Relaxed point defects in BaTi6O13 (P-1)

Each is one defect in a periodic cell, named by the atoms that it adds and removes. Nearby atoms may have rearranged, and its site needn't be the most stable one. Unless it was free, the lattice is the bulk crystal's, which may come from another functional.

Zr in place of one Ba atom (Ba5O78Ti36Zr), loosely relaxed in HSE06:
120
Lattice="-4.8654 1.9494 9.3232 -6.4695 4.5915 -9.3516 -11.1086 -6.6417 0" pbc="T T T"
O -13.723 0.098 -8.117
Zr -15.553 -0.342 -7.318
Ti -8.527 2.628 -7.034
Ti -13.09 1.892 -6.775
O -14.84 1.244 -6.056
O -14.242 -1.352 -5.992
O -7.773 4.274 -5.97
O -12.062 0.492 -5.942
O -7.25 1.478 -5.87
O -5.128 3.472 -5.826
O -16.781 -0.438 -5.679
O -9.951 2.397 -5.715
O -9.361 -0.381 -5.616
Ti -14.538 -2.784 -4.666
Ti -17.533 -2.165 -4.658
Ti -7.531 0.064 -4.665
Ti -10.596 0.754 -4.742
Ti -10.86 3.729 -4.667
Ti -14.982 -0.208 -4.484
O -15.875 -1.713 -3.671
O -18.417 -0.764 -3.672
O -11.508 2.098 -3.668
O -10.928 -0.758 -3.642
O -4.048 2.131 -3.616
O -16.339 1.082 -3.513
O -8.857 1.114 -3.548
O -6.724 3.047 -3.513
O -13.043 -2.596 -3.398
O -6.213 0.256 -3.379
O -9.437 3.995 -3.448
O -13.601 0.231 -3.328
Ti -11.971 -3.94 -2.642
Ti -8.376 2.639 -2.612
Ti -12.897 1.871 -2.346
Ti -5.428 1.92 -2.326
Ti -20.228 -1.101 -2.163
Ti -5.192 -1.033 -2.207
Ti -12.691 -1.079 -2.149
O -19.578 0.48 -1.422
O -12.065 0.514 -1.362
O -4.612 0.537 -1.384
O -10.762 -4.765 -1.339
O -11.449 -2.253 -1.3
O -14.638 1.798 -1.329
O -7.157 1.837 -1.323
O -7.875 4.338 -1.341
O -15.95 -3.395 -1.17
O -8.501 -3.3 -1.224
Ba -16.784 -0.53 -1.235
Ba -9.253 -0.479 -1.231
O -12.372 3.232 -1.208
O -6.588 -1.363 -1.066
O -17.1 2.457 -1.127
O -9.607 2.451 -1.116
O -10.487 5.135 -1.107
O -13.163 -4.145 -1.044
O -14.051 -1.429 -1.02
Ti -7.003 -3.015 -0.26
Ti -14.485 -3.12 -0.17
Ti -10.889 3.483 -0.227
Ti -11.572 -3.593 0.148
Ti -15.436 2.946 0.126
Ti -7.941 3.024 0.146
O -15.9 1.273 0.995
O -8.376 1.321 1.02
O -9.235 3.994 1.05
O -11.81 -5.295 1.105
O -12.776 -2.594 1.092
O -5.42 -2.602 1.086
O -10.016 -3.351 1.196
Ba -13.199 0.401 1.208
Ba -5.669 0.466 1.23
O -14.003 3.23 1.168
O -6.458 3.222 1.168
O -14.492 -4.469 1.32
O -15.246 -1.985 1.306
O -7.821 -1.875 1.304
O -17.757 -0.712 1.322
O -10.978 2.136 1.269
O -11.714 4.628 1.257
O -10.372 -0.578 1.358
O -2.828 -0.558 1.365
Ti -9.746 1.065 2.141
Ti -17.194 0.829 2.165
Ti -2.117 0.993 2.175
Ti -17.002 -2.087 2.308
Ti -9.515 -1.797 2.387
Ti -10.46 3.948 2.525
Ti -14.082 -2.801 2.613
O -16.236 -0.352 3.331
O -12.961 -4.119 3.421
O -8.773 -0.335 3.355
O -9.393 2.552 3.386
O -15.718 -3.224 3.482
O -13.584 -1.232 3.5
O -6.14 -1.22 3.508
O -18.339 -2.286 3.632
O -10.917 -2.199 3.636
O -11.507 0.661 3.602
O -4.047 0.661 3.632
O -6.746 1.582 3.752
Ti -14.873 -0.118 4.647
Ti -7.961 2.876 4.602
Ti -11.575 -3.808 4.718
Ti -11.882 -0.847 4.653
Ti -7.415 -0.001 4.693
Ti -4.934 1.977 4.694
O -13.109 0.286 5.554
O -5.64 0.296 5.591
O -12.521 -2.526 5.658
O -8.345 1.238 5.706
O -17.344 -3.54 5.813
O -15.192 -1.571 5.807
O -7.713 -1.559 5.813
O -10.451 -0.626 5.889
O -14.722 -4.421 5.966
Ti -9.339 -1.974 6.693
Ti -13.953 -2.749 7.046
O -8.885 -0.274 8.01
Ba -6.586 1.493 8.135

Cl in place of one O atom (Ba6ClO77Ti36, charge +1), loosely relaxed in r2SCAN:
120
Lattice="-4.8654 1.9494 9.3232 -6.4695 4.5915 -9.3516 -11.1086 -6.6417 0" pbc="T T T"
Ba -15.831 -1.613 -8.118
O -13.608 0.006 -8.095
Ti -13.342 1.413 -6.981
Ti -8.546 2.617 -7.028
O -12.013 0.461 -5.977
O -7.765 4.281 -5.971
O -7.284 1.477 -5.838
O -5.109 3.439 -5.796
O -14.119 -1.329 -5.734
O -16.858 -0.455 -5.597
O -9.358 -0.379 -5.6
O -9.885 2.41 -5.641
Ti -14.501 -2.823 -4.663
Ti -17.545 -2.096 -4.711
Ti -10.596 0.79 -4.742
Ti -15.053 -0.04 -4.61
Ti -7.556 0.021 -4.636
Ti -10.717 3.78 -4.517
O -15.703 -1.679 -3.721
O -11.496 2.148 -3.668
O -18.432 -0.78 -3.601
O -10.954 -0.745 -3.623
O -16.336 1.079 -3.557
O -4.006 2.185 -3.644
O -8.851 1.108 -3.5
O -6.669 3.083 -3.477
O -13.046 -2.59 -3.442
O -13.672 0.246 -3.391
O -6.184 0.294 -3.39
O -9.324 4.018 -3.372
Ti -11.972 -3.934 -2.594
Ti -8.285 2.599 -2.553
Ti -5.399 1.973 -2.367
Ti -5.145 -0.983 -2.274
Ti -12.911 1.907 -2.345
Ti -12.69 -1.058 -2.2
Ti -20.129 -1.069 -2.14
O -19.528 0.507 -1.36
O -12.058 0.53 -1.397
O -4.536 0.56 -1.427
O -14.622 1.789 -1.361
O -10.778 -4.793 -1.293
O -11.494 -2.265 -1.316
O -7.112 1.803 -1.284
O -7.812 4.353 -1.258
O -15.99 -3.359 -1.167
O -8.543 -3.277 -1.226
Ba -16.722 -0.524 -1.223
Ba -9.309 -0.488 -1.201
O -17.101 2.408 -1.2
O -12.366 3.273 -1.21
O -13.236 -4.142 -1.095
O -6.597 -1.308 -1.129
O -9.581 2.494 -1.071
O -14.065 -1.397 -1.049
O -10.417 5.203 -1.024
Ti -6.973 -2.945 -0.37
Ti -14.479 -3.086 -0.193
Ti -10.894 3.514 -0.183
Ti -15.437 2.948 0.125
Ti -11.574 -3.632 0.186
Ti -7.982 3.064 0.201
O -12.029 -5.324 1.038
O -5.45 -2.655 0.97
Ba -5.68 0.589 0.985
O -15.83 1.203 0.962
O -8.388 1.318 1.034
O -12.845 -2.565 1.084
O -9.225 4.066 1.117
O -10.127 -3.393 1.223
O -7.913 -2.007 1.207
Ba -13.165 0.403 1.195
O -13.975 3.208 1.178
O -6.454 3.192 1.208
O -14.582 -4.437 1.317
O -15.3 -1.928 1.299
O -10.964 2.189 1.314
O -11.697 4.693 1.291
O -17.83 -0.727 1.355
O -10.4 -0.595 1.363
O -2.935 -0.586 1.395
Ti -17.099 0.764 2.17
Ti -9.737 0.982 2.186
Ti -2.289 0.989 2.202
Ti -16.961 -2.119 2.304
Ti -9.569 -1.979 2.294
Ti -14.072 -2.763 2.595
Ti -10.509 3.845 2.613
Cl -6.043 -1.162 3.238
O -13.017 -4.105 3.433
O -16.214 -0.407 3.362
O -8.801 -0.329 3.38
O -9.389 2.518 3.433
O -15.74 -3.202 3.492
O -8.366 -3.187 3.477
O -13.587 -1.211 3.513
O -18.415 -2.243 3.634
O -10.966 -2.225 3.63
O -11.509 0.663 3.599
O -3.938 0.707 3.693
O -6.748 1.605 3.772
Ti -11.884 -0.885 4.643
Ti -7.9 2.851 4.595
Ti -11.583 -3.847 4.665
Ti -14.862 -0.104 4.683
Ti -7.533 0.004 4.724
Ti -4.909 1.987 4.718
O -13.104 0.293 5.589
O -5.609 0.311 5.6
O -12.518 -2.498 5.689
O -17.339 -3.53 5.816
O -15.179 -1.578 5.837
O -7.686 -1.526 5.81
O -10.412 -0.603 5.849
O -8.369 1.287 5.753
O -14.684 -4.404 6.013
Ti -9.358 -1.958 6.701
Ti -13.93 -2.722 7.013
O -8.883 -0.285 7.987
Ba -6.613 1.51 8.15

Cl in place of one O atom (Ba6ClO77Ti36, charge +1), loosely relaxed in HSE06:
120
Lattice="-4.8654 1.9494 9.3232 -6.4695 4.5915 -9.3516 -11.1086 -6.6417 0" pbc="T T T"
Ba -15.808 -1.569 -8.142
O -13.565 0.168 -8.031
Ti -8.52 2.622 -7.029
Ti -13.09 1.857 -6.739
O -7.736 4.296 -5.99
O -11.996 0.52 -5.928
O -7.265 1.465 -5.852
O -14.724 1.429 -5.849
O -5.099 3.438 -5.838
O -14.104 -1.328 -5.711
O -9.92 2.402 -5.702
O -16.811 -0.421 -5.603
O -9.363 -0.39 -5.574
Ti -14.556 -2.876 -4.729
Ti -17.53 -2.092 -4.71
Ti -10.571 0.779 -4.683
Ti -10.861 3.754 -4.697
Ti -14.998 -0.015 -4.64
Ti -7.543 0.021 -4.642
O -15.687 -1.689 -3.763
O -18.417 -0.78 -3.659
O -11.543 2.125 -3.687
O -4.051 2.145 -3.676
O -10.968 -0.763 -3.639
O -13.07 -2.661 -3.457
O -16.319 1.078 -3.536
O -8.866 1.122 -3.522
O -6.697 3.098 -3.508
O -6.234 0.252 -3.359
O -9.438 4.007 -3.45
O -13.644 0.257 -3.336
Ti -11.934 -4 -2.591
Ti -8.346 2.669 -2.622
Ti -13.052 2.138 -2.488
Ti -12.797 -1.221 -2.298
Ti -5.452 1.937 -2.331
Ti -20.202 -1.104 -2.2
Ti -5.224 -1.032 -2.181
O -11.524 -2.304 -1.373
O -19.561 0.473 -1.417
O -4.61 0.549 -1.4
O -14.613 1.832 -1.374
O -10.761 -4.791 -1.314
Ba -9.057 -0.607 -1.255
O -7.154 1.838 -1.334
O -12.362 3.342 -1.29
O -7.864 4.361 -1.346
O -15.977 -3.382 -1.196
O -8.472 -3.348 -1.186
Ba -16.753 -0.578 -1.244
O -13.232 -4.163 -1.096
O -14.087 -1.455 -1.103
Cl -11.767 0.574 -1.092
O -17.08 2.412 -1.118
O -9.597 2.531 -1.105
O -10.443 5.217 -1.052
O -6.547 -1.413 -1.02
Ti -14.495 -3.155 -0.186
Ti -10.886 3.526 -0.22
Ti -7.013 -3.115 -0.149
Ti -15.419 2.996 0.15
Ti -11.584 -3.579 0.173
Ti -7.967 3.035 0.16
O -11.997 -5.29 1.022
O -15.863 1.286 0.99
O -8.379 1.325 0.996
O -12.858 -2.578 1.062
O -5.358 -2.562 1.086
O -9.229 4.053 1.058
O -10.105 -3.341 1.179
Ba -5.695 0.453 1.205
O -13.947 3.222 1.161
O -6.476 3.274 1.162
O -14.575 -4.457 1.311
O -15.296 -1.945 1.293
O -7.814 -1.923 1.301
O -10.948 2.19 1.305
O -11.685 4.673 1.282
O -17.831 -0.645 1.368
O -10.337 -0.623 1.366
O -2.871 -0.583 1.384
Ba -13.341 0.404 1.425
Ti -9.735 0.971 2.122
Ti -17.197 0.927 2.152
Ti -2.224 0.992 2.166
Ti -17.009 -2.044 2.297
Ti -9.531 -1.996 2.309
Ti -14.121 -2.792 2.596
Ti -10.492 3.823 2.566
O -16.214 -0.356 3.331
O -8.753 -0.32 3.329
O -12.999 -4.108 3.406
O -9.389 2.504 3.393
O -15.758 -3.2 3.472
O -13.602 -1.258 3.53
O -6.113 -1.183 3.496
O -18.416 -2.251 3.624
O -10.924 -2.212 3.644
O -11.527 0.646 3.608
O -4.018 0.684 3.609
O -6.748 1.597 3.71
Ti -11.556 -3.848 4.625
Ti -7.423 -0.011 4.551
Ti -7.965 2.785 4.637
Ti -11.902 -0.883 4.658
Ti -14.925 -0.125 4.651
Ti -4.92 1.99 4.693
O -13.104 0.28 5.574
O -5.609 0.327 5.557
O -12.506 -2.521 5.68
O -8.333 1.244 5.673
O -17.35 -3.556 5.794
O -15.18 -1.587 5.829
O -7.751 -1.493 5.804
O -10.462 -0.615 5.897
O -14.7 -4.393 5.951
Ti -9.446 -1.966 6.738
Ti -13.9 -2.739 6.99
O -8.884 -0.282 7.999
Ba -6.661 1.487 8.104

Cl in place of one O atom (Ba6ClO77Ti36, atomic moments summing to 0.9 μB), loosely relaxed in HSE06:
120
Lattice="-4.8654 1.9494 9.3232 -6.4695 4.5915 -9.3516 -11.1086 -6.6417 0" pbc="T T T"
Ba -15.821 -1.58 -8.151
O -13.587 0.16 -8.029
Ti -8.526 2.623 -7.03
Ti -13.097 1.867 -6.746
O -7.736 4.301 -5.994
O -12.007 0.522 -5.926
O -7.261 1.466 -5.855
O -14.73 1.427 -5.843
O -5.101 3.439 -5.837
O -14.111 -1.333 -5.718
O -9.906 2.406 -5.711
O -16.808 -0.421 -5.607
O -9.346 -0.401 -5.58
Ti -14.565 -2.879 -4.727
Ti -17.538 -2.097 -4.701
Ti -7.546 0.013 -4.653
Ti -10.581 0.791 -4.679
Ti -10.864 3.738 -4.676
Ti -15.017 -0.016 -4.648
O -15.701 -1.693 -3.761
O -18.414 -0.777 -3.656
O -11.484 2.129 -3.723
O -4.053 2.142 -3.68
O -10.965 -0.765 -3.645
O -13.077 -2.661 -3.455
O -16.316 1.074 -3.54
O -8.858 1.115 -3.522
O -6.701 3.095 -3.511
O -9.426 4.013 -3.452
O -6.236 0.245 -3.356
O -13.652 0.243 -3.339
Ti -11.925 -4 -2.599
Ti -8.354 2.657 -2.617
Ti -13.064 2.046 -2.479
Ti -12.794 -1.23 -2.293
Ti -5.45 1.92 -2.333
Ti -20.201 -1.1 -2.202
Ti -5.239 -1.053 -2.178
O -11.518 -2.314 -1.37
O -19.556 0.479 -1.419
O -4.611 0.541 -1.402
O -10.765 -4.797 -1.318
Ba -9.041 -0.619 -1.259
O -14.664 1.807 -1.295
O -7.151 1.838 -1.337
O -7.853 4.369 -1.339
O -15.978 -3.386 -1.202
O -8.484 -3.342 -1.194
Ba -16.746 -0.557 -1.233
O -12.376 3.354 -1.242
O -13.232 -4.163 -1.094
O -14.088 -1.451 -1.102
Cl -11.745 0.559 -1.09
O -17.098 2.425 -1.11
O -9.588 2.545 -1.107
O -10.442 5.231 -1.056
O -6.548 -1.412 -1.009
Ti -14.5 -3.163 -0.188
Ti -7.001 -3.149 -0.158
Ti -10.924 3.534 -0.236
Ti -11.589 -3.586 0.174
Ti -15.427 2.977 0.157
Ti -7.979 3.052 0.159
O -12.001 -5.295 1.024
O -15.879 1.285 1.025
O -8.379 1.325 0.989
O -12.859 -2.58 1.057
O -5.383 -2.566 1.087
O -9.216 4.062 1.072
O -10.11 -3.345 1.179
Ba -5.698 0.455 1.199
O -13.96 3.217 1.179
O -6.475 3.269 1.159
O -14.583 -4.46 1.299
O -15.296 -1.941 1.288
O -7.831 -1.918 1.311
O -10.951 2.193 1.308
O -11.681 4.675 1.279
O -17.838 -0.651 1.367
O -10.345 -0.623 1.364
O -2.872 -0.584 1.377
Ba -13.34 0.417 1.401
Ti -9.735 0.978 2.115
Ti -17.217 0.922 2.171
Ti -2.235 0.992 2.168
Ti -17.009 -2.048 2.288
Ti -9.533 -1.991 2.299
Ti -14.114 -2.777 2.601
Ti -10.49 3.82 2.561
O -16.22 -0.36 3.335
O -8.763 -0.314 3.32
O -12.996 -4.103 3.401
O -9.382 2.504 3.386
O -15.753 -3.195 3.465
O -13.604 -1.251 3.519
O -6.116 -1.175 3.484
O -18.415 -2.243 3.623
O -10.923 -2.213 3.648
O -11.524 0.647 3.608
O -4.011 0.687 3.598
O -6.732 1.61 3.703
Ti -7.43 -0.019 4.546
Ti -11.546 -3.84 4.626
Ti -14.913 -0.114 4.636
Ti -7.951 2.781 4.634
Ti -11.864 -0.878 4.693
Ti -4.906 1.977 4.678
O -13.101 0.277 5.579
O -5.597 0.336 5.552
O -12.511 -2.521 5.672
O -8.332 1.255 5.668
O -17.347 -3.552 5.791
O -15.177 -1.583 5.826
O -7.757 -1.429 5.784
O -14.69 -4.392 5.948
O -10.467 -0.618 5.91
Ti -9.326 -1.977 6.743
Ti -13.897 -2.732 6.987
O -8.878 -0.291 8.006
Ba -6.666 1.475 8.088

La in place of one Ba atom (Ba5LaO78Ti36, charge +1), loosely relaxed in r2SCAN:
120
Lattice="-4.8654 1.9494 9.3232 -6.4695 4.5915 -9.3516 -11.1086 -6.6417 0" pbc="T T T"
O -13.677 0.116 -8.065
La -15.773 -1.246 -7.816
Ti -8.521 2.619 -7.04
Ti -13.091 1.872 -6.75
O -7.764 4.289 -5.981
O -16.205 -3.109 -5.925
O -12.022 0.504 -5.937
O -14.747 1.421 -5.871
O -7.25 1.489 -5.863
O -14.177 -1.324 -5.816
O -16.813 -0.434 -5.691
O -9.936 2.403 -5.719
O -9.352 -0.393 -5.619
Ti -14.493 -2.874 -4.651
Ti -17.532 -2.1 -4.696
Ti -7.537 0.036 -4.67
Ti -10.561 0.778 -4.714
Ti -10.864 3.746 -4.675
Ti -15.015 0.001 -4.618
O -15.711 -1.683 -3.766
O -11.512 2.12 -3.674
O -4.052 2.181 -3.701
O -18.394 -0.772 -3.64
O -10.947 -0.755 -3.629
O -16.321 1.076 -3.565
O -8.851 1.128 -3.555
O -13.051 -2.598 -3.45
O -6.684 3.083 -3.527
O -13.66 0.222 -3.39
O -6.202 0.263 -3.379
O -9.427 4.02 -3.45
Ti -11.957 -3.956 -2.616
Ti -8.35 2.675 -2.627
Ti -12.913 1.907 -2.347
Ti -5.441 1.929 -2.335
Ti -20.206 -1.088 -2.152
Ti -12.669 -1.057 -2.196
Ti -5.222 -1.026 -2.199
O -12.06 0.524 -1.393
O -4.576 0.552 -1.399
O -10.766 -4.787 -1.317
O -11.458 -2.263 -1.316
O -19.599 0.493 -1.314
O -14.633 1.773 -1.339
O -7.134 1.824 -1.33
O -7.857 4.338 -1.34
O -15.97 -3.349 -1.217
O -8.519 -3.285 -1.21
Ba -16.744 -0.535 -1.224
Ba -9.232 -0.477 -1.236
O -12.385 3.265 -1.219
O -13.194 -4.145 -1.079
O -17.1 2.426 -1.137
O -9.603 2.463 -1.125
O -10.472 5.179 -1.064
O -14.043 -1.411 -1.049
O -6.58 -1.376 -1.039
Ti -14.488 -3.101 -0.204
Ti -7.025 -3.077 -0.2
Ti -10.885 3.478 -0.211
Ti -15.427 2.956 0.141
Ti -11.555 -3.577 0.165
Ti -7.946 3.005 0.158
O -15.882 1.254 0.986
O -8.386 1.307 1.012
O -11.88 -5.333 1.068
O -12.809 -2.576 1.088
O -5.394 -2.589 1.085
O -9.224 4.038 1.051
O -10.03 -3.454 1.207
Ba -13.196 0.388 1.186
Ba -5.689 0.446 1.202
O -13.954 3.201 1.166
O -6.451 3.234 1.165
O -14.543 -4.446 1.296
O -15.296 -1.929 1.281
O -7.827 -1.899 1.296
O -10.376 -0.637 1.346
O -10.971 2.16 1.275
O -11.69 4.68 1.265
O -17.893 -0.663 1.355
O -2.882 -0.573 1.359
Ti -17.219 0.904 2.157
Ti -9.757 0.971 2.16
Ti -2.212 0.988 2.168
Ti -17.015 -2.042 2.29
Ti -9.519 -1.973 2.318
Ti -10.465 3.889 2.545
Ti -14.111 -2.781 2.586
O -16.255 -0.365 3.33
O -8.774 -0.347 3.339
O -13.013 -4.115 3.422
O -9.398 2.515 3.389
O -15.758 -3.192 3.472
O -13.594 -1.229 3.503
O -6.117 -1.184 3.502
O -18.42 -2.252 3.617
O -10.935 -2.227 3.625
O -11.497 0.653 3.58
O -4.015 0.687 3.605
O -6.742 1.59 3.713
Ti -11.574 -3.825 4.643
Ti -14.899 -0.119 4.62
Ti -7.424 -0.08 4.632
Ti -7.946 2.758 4.606
Ti -11.896 -0.87 4.652
Ti -4.913 1.993 4.691
O -13.096 0.293 5.565
O -5.622 0.328 5.58
O -12.509 -2.522 5.678
O -8.34 1.23 5.693
O -17.351 -3.539 5.792
O -15.179 -1.577 5.819
O -7.704 -1.546 5.824
O -10.441 -0.618 5.879
O -14.681 -4.395 5.971
Ti -9.357 -1.95 6.719
Ti -13.926 -2.734 7.023
O -8.877 -0.302 7.999
Ba -6.626 1.48 8.114

La in place of one Ba atom (Ba5LaO78Ti36, charge +1), relaxed in HSE06:
120
Lattice="-4.8654 1.9494 9.3232 -6.4695 4.5915 -9.3516 -11.1086 -6.6417 0" pbc="T T T"
O -13.67 0.098 -8.057
La -15.762 -1.204 -7.775
Ti -8.519 2.617 -7.033
Ti -13.095 1.871 -6.742
O -7.743 4.295 -5.983
O -16.201 -3.113 -5.94
O -12.011 0.509 -5.949
O -14.738 1.414 -5.868
O -7.24 1.475 -5.865
O -14.19 -1.322 -5.798
O -16.81 -0.425 -5.679
O -9.925 2.412 -5.707
O -9.353 -0.387 -5.608
Ti -14.493 -2.87 -4.654
Ti -17.53 -2.094 -4.703
Ti -7.536 0.03 -4.67
Ti -10.563 0.775 -4.712
Ti -10.863 3.748 -4.674
Ti -15.015 0.004 -4.611
O -15.709 -1.686 -3.78
O -18.383 -0.765 -3.663
O -11.521 2.11 -3.683
O -4.06 2.175 -3.714
O -10.941 -0.751 -3.647
O -16.323 1.086 -3.56
O -8.849 1.135 -3.549
O -6.692 3.099 -3.528
O -13.067 -2.602 -3.439
O -13.679 0.216 -3.387
O -6.222 0.258 -3.382
O -9.442 4.017 -3.435
Ti -11.956 -3.955 -2.622
Ti -8.348 2.679 -2.636
Ti -12.912 1.907 -2.351
Ti -5.441 1.93 -2.343
Ti -12.705 -1.07 -2.176
Ti -5.261 -1.036 -2.187
Ti -20.248 -1.096 -2.134
O -12.095 0.515 -1.405
O -4.611 0.545 -1.415
O -14.635 1.803 -1.352
O -10.768 -4.756 -1.33
O -11.477 -2.25 -1.315
Ba -9.24 -0.491 -1.252
O -19.642 0.489 -1.318
O -7.136 1.858 -1.345
O -7.876 4.355 -1.344
O -15.944 -3.381 -1.214
O -8.497 -3.316 -1.208
Ba -16.759 -0.546 -1.234
O -12.358 3.235 -1.217
O -13.186 -4.141 -1.071
O -17.093 2.431 -1.131
O -9.595 2.471 -1.119
O -10.491 5.172 -1.052
O -14.057 -1.424 -1.04
O -6.596 -1.387 -1.034
Ti -14.48 -3.122 -0.198
Ti -7.019 -3.095 -0.197
Ti -10.876 3.462 -0.205
Ti -15.435 2.969 0.133
Ti -7.951 3.025 0.149
Ti -11.558 -3.567 0.163
O -15.873 1.262 0.983
O -8.369 1.317 1.003
O -9.228 4.032 1.045
O -11.858 -5.33 1.065
O -12.811 -2.587 1.081
O -5.402 -2.6 1.077
O -10.047 -3.433 1.209
Ba -13.189 0.4 1.2
Ba -5.675 0.462 1.215
O -13.978 3.23 1.161
O -6.472 3.265 1.161
O -14.52 -4.463 1.301
O -15.293 -1.963 1.292
O -7.824 -1.931 1.307
O -10.95 2.143 1.277
O -11.69 4.646 1.278
O -17.863 -0.656 1.372
O -10.341 -0.632 1.356
O -2.843 -0.569 1.374
Ti -17.19 0.913 2.144
Ti -9.716 0.979 2.141
Ti -2.173 0.994 2.153
Ti -17.015 -2.041 2.296
Ti -9.519 -1.972 2.322
Ti -10.464 3.884 2.549
Ti -14.114 -2.787 2.595
O -16.237 -0.357 3.326
O -8.754 -0.341 3.337
O -12.996 -4.113 3.408
O -9.382 2.517 3.375
O -15.75 -3.205 3.472
O -13.596 -1.238 3.497
O -6.117 -1.192 3.497
O -18.409 -2.24 3.627
O -10.925 -2.214 3.632
O -11.505 0.648 3.594
O -4.024 0.68 3.624
O -6.741 1.597 3.722
Ti -11.577 -3.82 4.639
Ti -14.903 -0.114 4.618
Ti -7.428 -0.073 4.627
Ti -7.944 2.757 4.605
Ti -11.896 -0.865 4.652
Ti -4.912 1.986 4.693
O -13.099 0.286 5.553
O -5.624 0.321 5.568
O -12.52 -2.531 5.666
O -8.334 1.237 5.674
O -17.35 -3.532 5.797
O -15.19 -1.566 5.819
O -7.71 -1.531 5.826
O -10.455 -0.622 5.89
O -14.701 -4.403 5.971
Ti -9.353 -1.947 6.712
Ti -13.93 -2.734 7.018
O -8.898 -0.286 7.997
Ba -6.634 1.464 8.099

La in place of one Ba atom (Ba5LaO78Ti36, atomic moments summing to 0.9 μB), loosely relaxed in HSE06:
120
Lattice="-4.8654 1.9494 9.3232 -6.4695 4.5915 -9.3516 -11.1086 -6.6417 0" pbc="T T T"
O -13.667 0.111 -8.085
La -15.768 -1.197 -7.809
Ti -8.52 2.621 -7.034
Ti -13.124 1.873 -6.727
O -12.016 0.505 -5.953
O -7.759 4.291 -5.985
O -16.214 -3.111 -5.936
O -14.205 -1.315 -5.913
O -14.74 1.447 -5.881
O -7.241 1.474 -5.866
O -16.822 -0.431 -5.688
O -9.925 2.41 -5.706
O -9.353 -0.389 -5.611
Ti -14.492 -2.811 -4.669
Ti -17.541 -2.096 -4.691
Ti -7.533 0.031 -4.668
Ti -10.569 0.774 -4.721
Ti -10.872 3.746 -4.673
Ti -14.999 -0.093 -4.604
O -15.787 -1.682 -3.759
O -18.401 -0.759 -3.664
O -11.516 2.105 -3.682
O -4.058 2.143 -3.686
O -10.933 -0.749 -3.646
O -16.335 1.103 -3.557
O -8.851 1.13 -3.547
O -6.701 3.086 -3.53
O -13.04 -2.593 -3.415
O -13.649 0.215 -3.36
O -6.222 0.257 -3.38
O -9.445 4.012 -3.431
Ti -11.96 -3.947 -2.622
Ti -8.35 2.67 -2.631
Ti -12.915 1.892 -2.352
Ti -5.425 1.927 -2.351
Ti -12.702 -1.061 -2.17
Ti -5.245 -1.039 -2.185
Ti -20.245 -1.097 -2.138
O -12.078 0.519 -1.387
O -4.613 0.545 -1.405
O -10.759 -4.751 -1.324
O -11.457 -2.244 -1.299
O -19.637 0.488 -1.321
O -14.63 1.802 -1.349
O -7.143 1.858 -1.339
O -7.875 4.355 -1.343
O -15.94 -3.381 -1.21
O -8.489 -3.311 -1.216
Ba -16.756 -0.539 -1.245
Ba -9.235 -0.492 -1.243
O -12.355 3.233 -1.216
O -13.178 -4.136 -1.063
O -17.086 2.441 -1.134
O -9.597 2.469 -1.116
O -10.487 5.171 -1.051
O -14.053 -1.419 -1.031
O -6.59 -1.378 -1.04
Ti -14.481 -3.118 -0.189
Ti -7.009 -3.088 -0.199
Ti -10.881 3.46 -0.204
Ti -15.441 2.978 0.135
Ti -11.551 -3.552 0.158
Ti -7.945 3.018 0.15
O -15.878 1.267 0.98
O -8.369 1.316 1.007
O -9.227 4.03 1.048
O -11.857 -5.332 1.064
O -12.803 -2.586 1.088
O -5.399 -2.596 1.07
O -10.041 -3.427 1.209
Ba -13.194 0.402 1.205
Ba -5.674 0.451 1.223
O -13.978 3.231 1.164
O -6.466 3.255 1.157
O -14.52 -4.465 1.301
O -15.279 -1.968 1.294
O -7.818 -1.911 1.3
O -17.844 -0.667 1.347
O -10.953 2.144 1.279
O -11.691 4.646 1.276
O -10.336 -0.627 1.36
O -2.846 -0.567 1.368
Ti -17.208 0.912 2.132
Ti -9.721 0.971 2.143
Ti -2.163 0.995 2.154
Ti -17.021 -2.044 2.302
Ti -9.503 -1.983 2.338
Ti -14.108 -2.789 2.601
Ti -10.459 3.888 2.551
O -16.245 -0.353 3.324
O -8.756 -0.33 3.342
O -12.989 -4.114 3.406
O -9.381 2.524 3.378
O -15.738 -3.211 3.476
O -13.599 -1.233 3.498
O -6.112 -1.189 3.502
O -18.37 -2.275 3.622
O -10.932 -2.208 3.628
O -11.507 0.649 3.597
O -4.026 0.678 3.627
O -6.731 1.59 3.735
Ti -11.551 -3.822 4.639
Ti -14.905 -0.114 4.615
Ti -7.432 -0.046 4.636
Ti -7.948 2.803 4.604
Ti -11.897 -0.867 4.663
Ti -4.918 1.983 4.694
O -13.101 0.288 5.555
O -5.618 0.318 5.582
O -12.524 -2.528 5.662
O -8.329 1.243 5.682
O -17.341 -3.533 5.809
O -15.186 -1.563 5.819
O -7.701 -1.529 5.83
O -10.453 -0.621 5.89
O -14.701 -4.405 5.976
Ti -9.343 -1.962 6.697
Ti -13.929 -2.732 7.017
O -8.887 -0.274 8.004
Ba -6.631 1.466 8.097
